Relaxed crystal structures

VTeO4 (P21/c), relaxed in r2SCAN+U:
{"group": "P2_1/c", "cell": {"a": 4.461, "b": 13.474, "c": 5.412, "beta": 91.12}, "sites": [["V", "4e", 0.177, 0.1607, 0.1658], ["Te", "4e", 0.4558, 0.6097, 0.8552], ["O", "4e", 0.1848, 0.6654, 0.3219], ["O", "4e", 0.2546, 0.0817, 0.8757], ["O", "4e", 0.3117, 0.2232, 0.4835], ["O", "4e", 0.3311, 0.0481, 0.3672]]}

NaMnVO4 (Pnma), relaxed in r2SCAN+U:
{"group": "Pnma", "cell": {"a": 9.549, "b": 6.856, "c": 5.29}, "sites": [["Na", "4c", 0.1472, 0.25, 0.4859], ["Mn", "4a", 0, 0, 0], ["V", "4c", 0.3199, 0.25, 0.9801], ["O", "4c", 0.1375, 0.25, 0.9396], ["O", "4c", 0.3774, 0.25, 0.2911], ["O", "8d", 0.1149, 0.5535, 0.3265]]}

NaGaTiO4 (Pmmn), relaxed in r2SCAN+U:
{"group": "Pmmn", "origin": 2, "cell": {"a": 5.864, "b": 11.329, "c": 5.139}, "sites": [["Na", "2a", 0.25, 0.25, 0.1229], ["Na", "2b", 0.25, 0.75, 0.4506], ["Ga", "4c", 0, 0, 0], ["Ti", "4e", 0.25, 0.0183, 0.4968], ["O", "4e", 0.25, 0.0903, 0.836], ["O", "4e", 0.25, 0.5822, 0.1735], ["O", "8g", 0.0028, 0.5947, 0.6542]]}
